Relaxed structures: P-4m2 InGaAs2(100) [zincblende (110)] on Imma MgB7(010)

2 cells of InGaAs2(100) on 1 of MgB7(010), with [001] along [100]; the film is strained by +0.4% and −2.0% in the plane and +0.4% along its normal. The learned potential PET-MAD placed the film on the substrate, for up to three pairs of terminations. DFT then relaxed up to 6 Å on each side of the interface, with the rest of the substrate held and the rest of the film rigid, and the same atoms of each slab alone.

The interface (24 As, 112 B, 12 Ga, 12 In and 16 Mg atoms), relaxed in r2SCAN+rVV10:
176
Lattice="5.9545 0 0 0 8.0925 0 0 0 60.48" pbc="T T F"
Mg 4.498 1.989 7.8
Mg 5.935 5.217 8.272
B 5.944 7.854 8.714
B 3 4.261 8.784
B 0.029 3.065 9.027
B 2.958 0.984 9.172
B 0.026 1.389 9.473
B 2.97 2.672 9.475
B 4.498 0.346 9.569
B 1.458 0.353 9.565
B 1.521 3.699 9.57
B 4.454 3.698 9.6
B 2.051 5.392 9.762
B 3.911 5.39 9.773
B 0.949 6.776 9.787
B 5.014 6.773 9.793
B 0.932 1.325 11.057
B 5.027 1.327 11.069
B 2.05 2.719 11.07
B 3.91 2.719 11.088
B 1.515 4.409 11.232
B 4.447 4.406 11.247
B 1.471 7.732 11.233
B 4.482 7.734 11.239
B 2.979 5.47 11.284
B 0.001 6.676 11.299
B 0.002 4.97 11.918
B 2.977 7.168 11.922
B 0.001 0.204 12.135
B 2.977 3.841 12.136
Mg 2.977 1.097 13.001
Mg 0 2.95 13.001
Mg 1.489 6.069 13.001
Mg 4.466 6.069 13.001
B 0 0.198 13.872
B 2.977 3.848 13.872
B 0 4.98 14.129
B 2.977 7.159 14.129
B 2.977 5.473 14.744
B 0 6.666 14.744
B 1.506 4.408 14.79
B 4.448 4.408 14.79
B 1.471 7.731 14.79
B 4.484 7.731 14.79
B 0.927 1.322 14.939
B 5.027 1.322 14.939
B 2.05 2.724 14.939
B 3.904 2.724 14.939
B 2.05 5.368 16.271
B 3.904 5.368 16.271
B 0.927 6.771 16.271
B 5.027 6.771 16.271
B 1.471 0.361 16.419
B 4.484 0.361 16.419
B 1.506 3.685 16.419
B 4.448 3.685 16.419
B 0 1.427 16.466
B 2.977 2.619 16.466
B 2.977 0.934 17.081
B 0 3.113 17.081
B 2.977 4.244 17.338
B 0 7.894 17.338
Mg 1.489 2.023 18.209
Mg 4.466 2.023 18.209
Mg 0 5.143 18.209
Mg 2.977 6.996 18.209
B 2.977 4.244 19.08
B 0 7.894 19.08
B 2.977 0.934 19.337
B 0 3.113 19.337
B 1.471 0.361 19.998
B 4.483 0.361 19.998
B 0 1.427 19.952
B 2.977 2.619 19.952
B 1.506 3.685 19.998
B 4.448 3.685 19.998
B 2.05 5.368 20.147
B 3.904 5.368 20.147
B 0.927 6.771 20.147
B 5.027 6.771 20.147
B 0.927 1.322 21.479
B 5.027 1.322 21.479
B 2.05 2.724 21.479
B 3.904 2.724 21.479
B 1.506 4.408 21.627
B 4.448 4.408 21.627
B 1.471 7.731 21.627
B 4.483 7.731 21.627
B 2.977 5.473 21.674
B 0 6.666 21.674
B 0 4.98 22.289
B 2.977 7.159 22.289
B 0 0.198 22.546
B 2.977 3.848 22.546
Mg 2.977 1.097 23.417
Mg 0 2.95 23.417
Mg 1.489 6.069 23.417
Mg 4.466 6.069 23.417
B 0.011 0.218 24.306
B 2.968 3.813 24.293
B 5.954 4.973 24.523
B 2.978 7.159 24.544
B 2.971 5.44 25.122
B 0.005 6.673 25.142
B 1.492 4.388 25.209
B 4.45 4.388 25.186
B 1.475 7.739 25.227
B 4.491 7.74 25.203
B 0.929 1.322 25.424
B 5.037 1.323 25.399
B 2.041 2.715 25.413
B 3.911 2.715 25.389
B 2.022 5.349 26.623
B 3.936 5.353 26.594
B 5.013 6.747 26.636
B 0.923 6.746 26.66
B 4.501 0.367 26.844
B 4.461 3.679 26.845
B 1.444 0.363 26.906
B 3.002 2.656 26.939
B 1.491 3.695 26.898
B 5.935 1.393 26.997
B 3.028 1.02 27.512
B 5.908 3.06 27.539
B 3.004 4.319 27.679
B 5.928 7.799 27.729
Mg 2.913 6.949 28.042
Mg 1.541 2.209 28.76
Ga 5.112 3.081 29.567
As 3.548 4.952 29.672
Ga 5.322 7.276 29.707
As 3.594 1.007 29.758
As 0.304 2.915 31.827
In 1.973 4.895 31.769
In 1.981 0.914 31.863
As 0.375 6.954 31.888
As 3.579 0.92 33.909
Ga 4.958 2.949 33.912
As 3.543 4.954 33.869
Ga 4.931 6.969 33.919
In 1.976 0.913 35.972
As 0.348 2.935 35.972
In 1.976 4.959 35.972
As 0.348 6.981 35.972
As 3.561 0.893 38.044
Ga 4.95 2.917 38.044
As 3.561 4.939 38.044
Ga 4.95 6.963 38.044
In 1.976 0.913 40.116
As 0.348 2.935 40.116
In 1.976 4.959 40.116
As 0.348 6.981 40.116
As 3.561 0.893 42.188
Ga 4.95 2.917 42.188
As 3.561 4.939 42.188
Ga 4.95 6.963 42.188
In 1.976 0.913 44.26
As 0.348 2.935 44.261
In 1.976 4.959 44.26
As 0.348 6.981 44.261
As 3.561 0.893 46.332
Ga 4.95 2.917 46.333
As 3.561 4.939 46.332
Ga 4.95 6.963 46.333
In 1.966 0.895 48.385
As 0.323 2.918 48.414
In 1.966 4.942 48.385
As 0.323 6.964 48.414
As 3.565 0.898 50.481
Ga 4.963 2.921 50.54
As 3.565 4.945 50.481
Ga 4.963 6.967 50.54
In 1.551 0.901 52.095
In 1.551 4.947 52.095
As 0.116 2.925 52.747
As 0.116 6.971 52.747

The strained slab of P-4m2 InGaAs2(100) [zincblende (110)] alone (24 As, 12 Ga and 12 In atoms), relaxed in r2SCAN+rVV10:
48
Lattice="5.9545 0 0 0 8.0925 0 0 0 38.4" pbc="T T F"
As 3.452 0.907 7.548
As 3.452 4.953 7.548
Ga 4.556 2.93 8.347
Ga 4.556 6.976 8.347
In 2.019 0.908 9.786
In 2.019 4.954 9.786
As 0.383 2.931 9.998
As 0.383 6.977 9.998
As 3.542 0.908 11.961
Ga 4.942 2.931 12.044
As 3.542 4.954 11.961
Ga 4.942 6.977 12.044
In 1.988 0.913 14.077
As 0.36 2.935 14.077
In 1.988 4.959 14.077
As 0.36 6.981 14.077
As 3.573 0.893 16.149
Ga 4.962 2.917 16.149
As 3.573 4.939 16.149
Ga 4.962 6.963 16.149
In 1.988 0.913 18.221
As 0.36 2.935 18.221
In 1.988 4.959 18.221
As 0.36 6.981 18.221
As 3.573 0.893 20.293
Ga 4.962 2.917 20.294
As 3.573 4.939 20.293
Ga 4.962 6.963 20.294
In 1.988 0.913 22.366
As 0.36 2.935 22.366
In 1.988 4.959 22.366
As 0.36 6.981 22.366
As 3.573 0.893 24.437
Ga 4.962 2.917 24.438
As 3.573 4.939 24.437
Ga 4.962 6.963 24.438
In 1.978 0.895 26.491
As 0.335 2.918 26.52
In 1.978 4.941 26.491
As 0.335 6.964 26.52
As 3.577 0.898 28.586
Ga 4.975 2.921 28.645
As 3.577 4.944 28.586
Ga 4.975 6.967 28.645
In 1.563 0.901 30.2
In 1.563 4.947 30.2
As 0.128 2.925 30.852
As 0.128 6.971 30.852

The interface (24 As, 112 B, 12 Ga, 12 In and 16 Mg atoms), relaxed in r2SCAN+rVV10:
176
Lattice="5.9545 0 0 0 8.0925 0 0 0 60.48" pbc="T T F"
Mg 4.498 1.989 7.671
Mg 5.935 5.217 8.142
B 5.944 7.854 8.584
B 3 4.261 8.655
B 0.029 3.065 8.897
B 2.958 0.984 9.042
B 0.026 1.389 9.343
B 2.97 2.672 9.345
B 4.498 0.346 9.439
B 1.458 0.353 9.435
B 1.521 3.699 9.441
B 4.454 3.698 9.471
B 2.051 5.392 9.633
B 3.911 5.39 9.644
B 0.949 6.776 9.657
B 5.014 6.773 9.664
B 0.932 1.325 10.928
B 5.027 1.327 10.94
B 2.05 2.719 10.94
B 3.91 2.719 10.959
B 1.515 4.409 11.103
B 4.447 4.406 11.118
B 1.471 7.732 11.104
B 4.482 7.734 11.11
B 2.979 5.47 11.155
B 0.001 6.676 11.169
B 0.002 4.97 11.789
B 2.977 7.168 11.793
B 0.001 0.204 12.005
B 2.977 3.841 12.006
Mg 2.977 1.097 12.872
Mg 0 2.95 12.872
Mg 1.489 6.069 12.872
Mg 4.466 6.069 12.872
B 0 0.198 13.743
B 2.977 3.848 13.743
B 0 4.98 13.999
B 2.977 7.159 13.999
B 2.977 5.473 14.615
B 0 6.666 14.615
B 1.506 4.408 14.661
B 4.448 4.408 14.661
B 1.471 7.731 14.661
B 4.484 7.731 14.661
B 0.927 1.322 14.809
B 5.027 1.322 14.809
B 2.05 2.724 14.809
B 3.904 2.724 14.809
B 2.05 5.368 16.142
B 3.904 5.368 16.142
B 0.927 6.771 16.142
B 5.027 6.771 16.142
B 1.471 0.361 16.29
B 4.484 0.361 16.29
B 0 1.427 16.337
B 2.977 2.619 16.337
B 1.506 3.685 16.29
B 4.448 3.685 16.29
B 2.977 0.934 16.952
B 0 3.113 16.952
B 2.977 4.244 17.209
B 0 7.894 17.209
Mg 1.489 2.023 18.079
Mg 4.466 2.023 18.079
Mg 0 5.143 18.079
Mg 2.977 6.996 18.079
B 2.977 4.244 18.951
B 0 7.894 18.951
B 2.977 0.934 19.207
B 0 3.113 19.207
B 0 1.427 19.823
B 2.977 2.619 19.823
B 1.471 0.361 19.869
B 4.483 0.361 19.869
B 1.506 3.685 19.869
B 4.448 3.685 19.869
B 2.05 5.368 20.017
B 3.904 5.368 20.017
B 0.927 6.771 20.017
B 5.027 6.771 20.017
B 0.927 1.322 21.35
B 5.027 1.322 21.35
B 2.05 2.724 21.35
B 3.904 2.724 21.35
B 1.506 4.408 21.498
B 4.448 4.408 21.498
B 2.977 5.473 21.544
B 0 6.666 21.544
B 1.471 7.731 21.498
B 4.483 7.731 21.498
B 0 4.98 22.16
B 2.977 7.159 22.16
B 0 0.198 22.416
B 2.977 3.848 22.416
Mg 2.977 1.097 23.288
Mg 0 2.95 23.288
Mg 1.489 6.069 23.288
Mg 4.466 6.069 23.288
B 0.007 0.223 24.171
B 2.972 3.821 24.173
B 5.954 4.976 24.399
B 2.978 7.161 24.41
B 2.974 5.449 25.005
B 0.002 6.676 25.003
B 1.495 4.396 25.082
B 4.452 4.399 25.072
B 1.473 7.743 25.081
B 4.489 7.744 25.071
B 0.929 1.329 25.282
B 5.036 1.329 25.267
B 2.044 2.723 25.285
B 3.914 2.725 25.268
B 2.023 5.36 26.502
B 3.932 5.367 26.495
B 0.921 6.752 26.514
B 5.015 6.755 26.505
B 1.439 0.365 26.749
B 4.508 0.365 26.72
B 4.473 3.688 26.735
B 3.006 2.671 26.816
B 1.49 3.703 26.767
B 5.94 1.405 26.858
B 3.012 1.016 27.294
B 5.927 3.059 27.399
B 2.992 4.317 27.562
B 5.943 7.817 27.57
Mg 2.857 6.969 27.986
Mg 1.601 2.223 28.646
In 5.09 3.028 29.584
As 3.366 4.976 29.667
In 5.42 7.142 29.684
As 3.45 0.884 29.866
As 0.616 2.819 31.821
Ga 2.039 4.807 31.8
Ga 2.048 0.82 31.9
As 0.688 6.857 31.923
In 5.03 2.858 33.922
As 3.373 4.851 33.898
In 4.989 6.874 33.94
As 3.404 0.834 33.95
Ga 2.038 0.819 35.996
As 0.649 2.844 35.996
Ga 2.038 4.865 35.996
As 0.649 6.89 35.996
As 3.39 0.801 38.068
In 5.019 2.823 38.068
As 3.39 4.847 38.068
In 5.019 6.87 38.068
Ga 2.038 0.819 40.14
As 0.649 2.844 40.14
Ga 2.038 4.865 40.14
As 0.649 6.89 40.14
As 3.39 0.801 42.212
In 5.019 2.823 42.212
As 3.39 4.847 42.212
In 5.019 6.87 42.212
Ga 2.038 0.819 44.285
As 0.649 2.844 44.284
Ga 2.038 4.865 44.285
As 0.649 6.89 44.284
As 3.39 0.801 46.357
In 5.019 2.823 46.356
As 3.39 4.847 46.357
In 5.019 6.87 46.356
Ga 2.016 0.805 48.393
Ga 2.016 4.851 48.393
As 0.615 2.828 48.464
As 0.615 6.875 48.464
As 3.406 0.802 50.437
As 3.406 4.848 50.437
In 5.05 2.825 50.646
In 5.05 6.871 50.646
Ga 1.641 0.799 52.101
Ga 1.641 4.846 52.101
As 0.528 2.821 52.885
As 0.528 6.868 52.885

The strained slab of P-4m2 InGaAs2(100) [zincblende (110)] alone (24 As, 12 Ga and 12 In atoms), relaxed in r2SCAN+rVV10:
48
Lattice="5.9545 0 0 0 8.0925 0 0 0 38.4" pbc="T T F"
As 3.164 0.802 7.547
As 3.166 4.848 7.548
In 4.599 2.825 8.2
In 4.6 6.873 8.2
Ga 2.058 0.804 9.756
As 0.658 2.827 9.814
Ga 2.058 4.852 9.755
As 0.658 6.874 9.814
As 3.371 0.807 11.882
In 5.014 2.83 11.909
As 3.371 4.854 11.882
In 5.014 6.877 11.91
Ga 2.043 0.809 13.963
As 0.654 2.833 13.963
Ga 2.043 4.856 13.963
As 0.654 6.88 13.963
As 3.396 0.791 16.035
In 5.024 2.813 16.035
As 3.396 4.837 16.035
In 5.024 6.86 16.035
Ga 2.043 0.809 18.108
As 0.654 2.833 18.107
Ga 2.043 4.856 18.108
As 0.654 6.88 18.107
As 3.396 0.791 20.18
In 5.024 2.813 20.18
As 3.396 4.837 20.18
In 5.024 6.86 20.18
Ga 2.043 0.809 22.252
As 0.654 2.833 22.252
Ga 2.043 4.856 22.252
As 0.654 6.88 22.252
As 3.396 0.791 24.324
In 5.024 2.813 24.324
As 3.396 4.837 24.324
In 5.024 6.86 24.324
Ga 2.021 0.795 26.36
As 0.62 2.818 26.432
Ga 2.021 4.841 26.36
As 0.62 6.864 26.432
As 3.411 0.792 28.404
As 3.411 4.838 28.404
In 5.055 2.815 28.613
In 5.055 6.861 28.613
Ga 1.646 0.789 30.068
Ga 1.646 4.836 30.068
As 0.534 2.811 30.853
As 0.534 6.858 30.853
